Relaxed structures: R-3c AlF3(01-12) on R-3m Bi2Se3(0001)

3 cells of AlF3(01-12) on 5 of Bi2Se3(0001), with [20-2-1] along [10-10]; the film is strained by +4.7% and −1.0% in the plane and +0.3% along its normal. The learned potential PET-MAD placed the film on the substrate, for up to three pairs of terminations. DFT then relaxed up to 6 Å on each side of the interface, with the rest of the substrate held and the rest of the film rigid, and the same atoms of each slab alone.

The interface (36 Al, 30 Bi, 108 F and 45 Se atoms), relaxed in r2SCAN+rVV10:
219
Lattice="0 7.1838 0 -10.3689 -3.5919 0 0 0 64" pbc="T T F"
Se -10.361 -3.585 7.291
Se -8.287 0.007 7.291
Se -4.139 0.007 7.291
Se -6.213 3.599 7.291
Se -2.066 3.599 7.291
Bi -8.289 -2.388 8.83
Bi -10.363 1.204 8.83
Bi -6.215 1.204 8.83
Bi -2.067 1.204 8.83
Bi -4.141 4.795 8.83
Se -10.364 -1.194 10.766
Se -6.216 -1.194 10.766
Se -8.29 2.398 10.766
Se -4.143 2.398 10.766
Se -2.069 5.99 10.766
Bi -8.295 0 12.685
Bi -4.148 0 12.685
Bi 0 0 12.685
Bi -6.221 3.592 12.685
Bi -2.074 3.592 12.685
Se -8.295 -2.395 14.244
Se -6.221 1.197 14.244
Se -2.074 1.197 14.244
Se -4.148 4.789 14.244
Se 0 4.789 14.244
Se -6.221 -1.197 16.991
Se -8.295 2.395 16.991
Se -4.148 2.395 16.991
Se 0 2.395 16.991
Se -2.074 5.986 16.991
Bi -8.295 0 18.55
Bi -4.148 0 18.55
Bi 0 0 18.55
Bi -6.221 3.592 18.55
Bi -2.074 3.592 18.55
Se -8.295 -2.395 20.485
Se -6.221 1.197 20.485
Se -2.074 1.197 20.485
Se -4.148 4.789 20.485
Se 0 4.789 20.485
Bi -6.221 -1.197 22.421
Bi -8.295 2.395 22.421
Bi -4.148 2.395 22.421
Bi 0 2.395 22.421
Bi -2.074 5.986 22.421
Se -8.295 0 23.979
Se -4.148 0 23.979
Se 0 0 23.979
Se -6.221 3.592 23.979
Se -2.074 3.592 23.979
Se -8.295 -2.395 26.726
Se -6.221 1.197 26.726
Se -2.074 1.197 26.726
Se -4.148 4.789 26.726
Se 0 4.789 26.726
Bi -6.221 -1.197 28.285
Bi -8.295 2.395 28.285
Bi -4.148 2.395 28.285
Bi 0 2.395 28.285
Bi -2.074 5.986 28.285
Se -10.361 -3.551 30.177
Se -8.283 -0.009 30.216
Se -4.159 -0.018 30.245
Se -2.079 3.613 30.182
Se -6.22 3.556 30.276
Bi -10.366 1.231 32.091
Bi -2.071 1.208 32.103
Bi -8.307 -2.41 32.156
Bi -6.23 1.157 32.224
Bi -4.132 4.756 32.181
Se -0.021 2.509 33.646
Se -6.211 -1.328 33.734
Se -4.137 2.329 33.707
Se -8.33 2.391 33.705
Se -2.036 6.06 33.661
F -6.52 0.868 35.734
F -10.025 -3.024 35.806
F -3.184 4.331 35.814
F -4.325 0.702 37.089
F -7.791 4.27 37.106
F -0.891 4.285 37.08
F -9.358 -0.886 37.251
Al -6.119 0.909 37.349
F -5.847 2.762 37.322
F -2.407 6.332 37.307
Al -9.586 -2.752 37.389
Al -2.683 4.483 37.395
F -6.293 -0.953 37.574
Al -9.611 0.822 37.667
Al -2.685 0.856 37.675
F -2.84 2.625 37.678
Al -6.137 4.468 37.662
F -7.881 1.068 37.83
F -9.756 2.591 37.76
F -0.964 1.103 37.88
F -4.42 4.727 37.938
F -9.238 -2.573 39.216
F -5.801 1.006 39.193
F -2.305 4.616 39.218
F -9.97 0.513 39.338
F -3.063 0.565 39.342
F -6.528 4.2 39.336
F -7.821 0.48 40.656
F -0.909 0.482 40.654
F -4.365 4.08 40.657
F -5.815 -1.036 40.774
F -9.288 2.542 40.76
F -2.366 2.551 40.773
Al -9.538 -2.845 40.984
Al -6.083 0.754 40.976
Al -2.625 4.345 40.985
Al -9.541 0.749 41.054
Al -2.627 0.758 41.056
Al -6.084 4.356 41.052
F -6.339 2.547 41.235
F -9.79 -1.054 41.273
F -2.881 6.137 41.26
F -7.816 -2.572 41.397
F -4.36 1.026 41.386
F -0.902 4.617 41.387
F -9.851 -3.161 42.759
F -6.395 0.431 42.759
F -9.13 0.984 42.761
F -2.218 0.984 42.761
F -2.939 4.023 42.759
F -5.674 4.576 42.761
F -4.248 0.334 44.146
F -7.704 3.926 44.146
F -0.792 3.926 44.146
F -9.146 -1.148 44.219
F -5.69 2.444 44.219
F -2.234 6.036 44.219
Al -9.432 -2.953 44.498
Al -9.427 0.643 44.495
Al -5.976 0.639 44.498
Al -2.514 0.643 44.495
Al -5.971 4.235 44.495
Al -2.52 4.231 44.498
F -6.289 -1.164 44.763
F -9.746 2.428 44.763
F -2.833 2.428 44.763
F -7.698 0.945 44.872
F -0.786 0.945 44.872
F -4.242 4.537 44.872
F -8.993 -2.749 46.229
F -9.714 0.289 46.227
F -2.802 0.289 46.227
F -5.537 0.842 46.229
F -6.258 3.881 46.227
F -2.081 4.434 46.229
F -7.568 0.192 47.614
F -0.655 0.192 47.614
F -4.111 3.784 47.614
F -5.553 -1.29 47.688
F -9.01 2.302 47.688
F -2.097 2.302 47.688
Al -9.29 -3.091 47.964
Al -9.296 0.497 47.966
Al -5.834 0.501 47.964
Al -2.383 0.497 47.966
Al -5.839 4.089 47.966
Al -2.378 4.092 47.964
F -9.609 -1.306 48.232
F -6.152 2.286 48.232
F -2.696 5.878 48.232
F -4.105 0.803 48.341
F -7.561 4.395 48.341
F -0.649 4.395 48.341
F -6.121 0.147 49.696
F -8.857 0.7 49.697
F -1.944 0.7 49.697
F -9.578 3.739 49.696
F -2.665 3.739 49.696
F -5.4 4.292 49.697
F -3.975 0.05 51.083
F -7.431 3.642 51.083
F -0.518 3.642 51.083
F -8.873 -1.432 51.156
F -5.417 2.159 51.156
F -1.96 5.751 51.156
Al -5.706 0.356 51.394
Al -9.163 3.948 51.394
Al -2.25 3.948 51.394
Al -9.162 0.357 51.476
Al -2.249 0.357 51.476
Al -5.706 3.949 51.476
F -5.988 -1.438 51.694
F -9.444 2.154 51.694
F -2.532 2.154 51.694
F -7.423 0.646 51.803
F -0.51 0.646 51.803
F -3.967 4.238 51.803
F -8.724 -3.022 53.105
F -5.268 0.57 53.105
F -1.812 4.162 53.105
F -9.449 0.082 53.251
F -2.536 0.082 53.251
F -5.992 3.674 53.251
F -7.357 -0.009 54.599
F -0.445 -0.009 54.599
F -3.901 3.583 54.599
F -5.469 -1.51 54.806
Al -5.633 0.259 54.769
F -8.925 2.082 54.806
F -2.013 2.082 54.806
Al -9.089 3.85 54.769
Al -2.177 3.85 54.769
Al -9.104 0.224 55.114
Al -2.191 0.224 55.114
Al -5.647 3.816 55.114
F -9.373 -1.635 55.18
F -5.916 1.957 55.18
F -2.46 5.549 55.18
F -3.99 0.42 55.364
F -7.446 4.012 55.364
F -0.533 4.012 55.364
F -8.68 0.362 56.721
F -1.768 0.362 56.721
F -5.224 3.954 56.721

The strained slab of R-3c AlF3(01-12) alone (36 Al and 108 F atoms), relaxed in r2SCAN+rVV10:
144
Lattice="0 7.1838 0 -10.3689 -3.5919 0 0 0 34.56" pbc="T T F"
F -10.006 -2.85 6.825
F -6.536 0.749 6.815
F -3.107 4.351 6.829
F -4.323 0.689 8.162
F -7.782 4.289 8.161
F -0.87 4.285 8.156
Al -9.581 -2.715 8.426
F -9.322 -0.857 8.364
Al -6.122 0.881 8.418
F -5.863 2.74 8.36
Al -2.669 4.469 8.427
F -2.406 6.326 8.377
F -6.29 -0.978 8.711
Al -9.597 0.846 8.748
Al -2.682 0.848 8.749
F -9.754 2.612 8.721
F -2.836 2.612 8.704
Al -6.138 4.442 8.747
F -7.872 1.096 8.927
F -0.959 1.101 8.943
F -4.414 4.688 8.953
F -9.238 -2.579 10.275
F -5.777 0.998 10.27
F -2.317 4.595 10.275
F -9.969 0.555 10.413
F -3.061 0.566 10.414
F -6.516 4.158 10.412
F -7.814 0.474 11.718
F -0.902 0.484 11.72
F -4.358 4.076 11.726
F -5.811 -1.051 11.83
F -9.274 2.547 11.835
F -2.35 2.546 11.845
Al -9.532 -2.844 12.046
Al -6.076 0.742 12.043
Al -2.618 4.338 12.046
Al -9.53 0.753 12.125
Al -2.621 0.754 12.127
Al -6.077 4.343 12.127
F -9.797 -1.052 12.317
F -6.322 2.533 12.325
F -2.887 6.13 12.312
F -7.811 -2.572 12.461
F -4.356 1.017 12.459
F -0.895 4.606 12.457
F -9.844 -3.161 13.828
F -6.388 0.43 13.828
F -9.123 0.984 13.83
F -2.21 0.984 13.83
F -2.931 4.022 13.828
F -5.667 4.576 13.83
F -4.241 0.334 15.215
F -7.697 3.926 15.215
F -0.784 3.926 15.215
F -9.139 -1.149 15.289
F -5.683 2.443 15.289
F -2.227 6.035 15.289
Al -9.425 -2.953 15.567
Al -9.42 0.642 15.565
Al -5.969 0.638 15.567
Al -2.507 0.642 15.565
Al -5.963 4.234 15.565
Al -2.512 4.23 15.567
F -6.282 -1.165 15.833
F -9.738 2.427 15.833
F -2.826 2.427 15.833
F -7.691 0.944 15.942
F -0.778 0.944 15.942
F -4.235 4.536 15.942
F -8.986 -2.75 17.299
F -9.707 0.288 17.297
F -2.795 0.288 17.297
F -5.53 0.842 17.299
F -6.251 3.88 17.297
F -2.073 4.434 17.299
F -7.56 0.192 18.684
F -0.648 0.192 18.684
F -4.104 3.784 18.684
F -5.546 -1.291 18.758
F -9.002 2.301 18.758
F -2.09 2.301 18.758
Al -9.283 -3.092 19.033
Al -9.288 0.496 19.036
Al -5.827 0.5 19.033
Al -2.376 0.496 19.036
Al -5.832 4.088 19.036
Al -2.37 4.092 19.033
F -9.601 -1.307 19.301
F -6.145 2.285 19.301
F -2.689 5.877 19.301
F -4.098 0.802 19.41
F -7.554 4.394 19.41
F -0.642 4.394 19.41
F -6.114 0.146 20.765
F -8.849 0.7 20.767
F -1.937 0.7 20.767
F -9.57 3.738 20.765
F -2.658 3.738 20.765
F -5.393 4.292 20.767
F -8.866 -1.433 22.226
F -3.967 0.05 22.152
F -5.409 2.159 22.226
F -7.424 3.642 22.152
F -0.511 3.642 22.152
F -1.953 5.751 22.226
Al -9.155 0.356 22.546
Al -5.699 0.356 22.464
Al -2.242 0.356 22.546
Al -9.155 3.948 22.464
Al -5.699 3.948 22.546
Al -2.243 3.948 22.464
F -5.981 -1.438 22.764
F -9.437 2.154 22.764
F -2.525 2.154 22.764
F -7.416 0.646 22.873
F -0.503 0.646 22.873
F -3.959 4.238 22.873
F -5.261 0.57 24.175
F -8.717 4.161 24.175
F -1.804 4.161 24.175
F -9.441 0.081 24.321
F -2.529 0.081 24.321
F -5.985 3.673 24.321
F -7.35 -0.01 25.669
F -0.437 -0.01 25.669
F -3.894 3.582 25.669
Al -5.626 0.258 25.839
Al -9.082 3.85 25.839
Al -2.169 3.85 25.839
F -5.462 -1.511 25.876
F -8.918 2.081 25.876
F -2.006 2.081 25.876
F -9.365 -1.636 26.249
Al -9.097 0.224 26.184
Al -2.184 0.224 26.184
F -5.909 1.956 26.249
Al -5.64 3.816 26.184
F -2.453 5.548 26.249
F -3.982 0.42 26.433
F -7.439 4.012 26.433
F -0.526 4.012 26.433
F -8.673 0.362 27.791
F -1.76 0.362 27.791
F -5.217 3.954 27.791
